Relaxed surfaces of HoCo2Ga (Pmma)

Miller indices refer to the conventional cell with roughly a = 4.9 Å, b = 4.0 Å, c = 6.7 Å. A slab's termination, or an adsorbate's site, needn't be the most stable one. Unless it was free, the lattice is the bulk crystal's, which may come from another functional.

A (001) slab (8 Co, 4 Ga and 4 Ho atoms), relaxed in RPBE:
16
Lattice="4.0005 0 0 0 4.9509 0 0 0 26.6183" pbc="T T F"
Ga 2 1.238 7.733
Ho 0 3.713 7.939
Co 0 1.238 9.326
Co 2 2.52 9.898
Co 2 4.906 9.898
Co 0 3.713 10.7
Ho 0 1.238 11.993
Ga 2 3.713 12.219
Ga 2 1.238 14.399
Ho 0 3.713 14.625
Co 0 1.238 15.918
Co 2 0.044 16.719
Co 2 2.431 16.719
Co 0 3.713 17.292
Ho 0 1.238 18.679
Ga 2 3.713 18.885

A (001) slab with H added as an adsorbate (16 Co, 8 Ga, 1 H and 8 Ho atoms, net moment 0.8 μB), relaxed in RPBE with the first 20 atoms held:
33
Lattice="4.0005 4.9509 0 -4.0005 4.9509 0 0 0 26.6183" pbc="T T F"
Ga -2 6.189 6.483
Ga 2 6.189 6.483
Ho 0 3.713 6.689
Ho 0 8.664 6.689
Co 0 1.238 8.076
Co 0 6.189 8.076
Co -2 2.52 8.648
Co 2 2.52 8.648
Co -2 4.907 8.648
Co 2 4.907 8.648
Co 0 3.713 9.45
Co 0 8.664 9.45
Ho 0 1.238 10.743
Ho 0 6.189 10.743
Ga -2 3.713 10.969
Ga 2 3.713 10.969
Ga -2 6.189 13.149
Ga 2 6.189 13.149
Ho 0 3.713 13.375
Ho 0 8.664 13.375
Co -0.003 1.244 14.698
Co 0.003 6.195 14.698
Co -2 2.489 15.429
Co -2 4.969 15.422
Co -2 7.393 15.443
Co 2 4.995 15.465
Co -0.007 3.746 16.069
Co 0.007 8.697 16.069
Ho -0.103 1.28 17.496
Ho 0.103 6.231 17.496
Ga 2 3.652 17.616
Ga -2 3.842 17.696
H 2 7.014 18.528

A (001) slab with H added as an adsorbate (16 Co, 8 Ga, 1 H and 8 Ho atoms, net moment 0.6 μB), relaxed in RPBE with the first 20 atoms held:
33
Lattice="4.0005 4.9509 0 -4.0005 4.9509 0 0 0 26.6183" pbc="T T F"
Ga -2 6.189 6.483
Ga 2 6.189 6.483
Ho 0 3.713 6.689
Ho 0 8.664 6.689
Co 0 1.238 8.076
Co 0 6.189 8.076
Co -2 2.52 8.648
Co 2 2.52 8.648
Co -2 4.907 8.648
Co 2 4.907 8.648
Co 0 3.713 9.45
Co 0 8.664 9.45
Ho 0 1.238 10.743
Ho 0 6.189 10.743
Ga -2 3.713 10.969
Ga 2 3.713 10.969
Ga -2 6.189 13.149
Ga 2 6.189 13.149
Ho 0 3.713 13.375
Ho 0 8.664 13.375
Co -0.007 1.238 14.707
Co 0.007 6.189 14.707
Co -2 4.985 15.406
Co -2 7.393 15.406
Co 2 4.956 15.458
Co 2 7.421 15.458
Co 0 3.713 16.081
Co 0 8.664 16.081
Ho -0.152 1.238 17.524
Ho 0.152 6.189 17.524
Ga 2 3.543 17.616
Ga -2 3.883 17.616
H 2 6.189 18.694

A (001) slab with N added as an adsorbate (16 Co, 8 Ga, 8 Ho and 1 N atoms, net moment 2.1 μB), relaxed in RPBE with the first 20 atoms held:
33
Lattice="4.0005 4.9509 0 -4.0005 4.9509 0 0 0 26.6183" pbc="T T F"
Ga -2 6.189 6.483
Ga 2 6.189 6.483
Ho 0 3.713 6.689
Ho 0 8.664 6.689
Co 0 1.238 8.076
Co 0 6.189 8.076
Co -2 2.52 8.648
Co 2 2.52 8.648
Co -2 4.907 8.648
Co 2 4.907 8.648
Co 0 3.713 9.45
Co 0 8.664 9.45
Ho 0 1.238 10.743
Ho 0 6.189 10.743
Ga -2 3.713 10.969
Ga 2 3.713 10.969
Ga -2 6.189 13.149
Ga 2 6.189 13.149
Ho 0 3.713 13.375
Ho 0 8.664 13.375
Co 0.003 1.236 14.77
Co -0.003 6.187 14.77
Co 2 2.517 15.401
Co 2 7.403 15.407
Co -2 4.994 15.457
Co 2 4.981 15.476
Co -0.01 3.753 16.031
Co 0.01 8.704 16.031
Ga -2 3.586 17.593
Ho 0.151 1.311 17.678
Ho -0.151 6.261 17.678
Ga 2 3.788 17.766
N -2 6.964 18.536
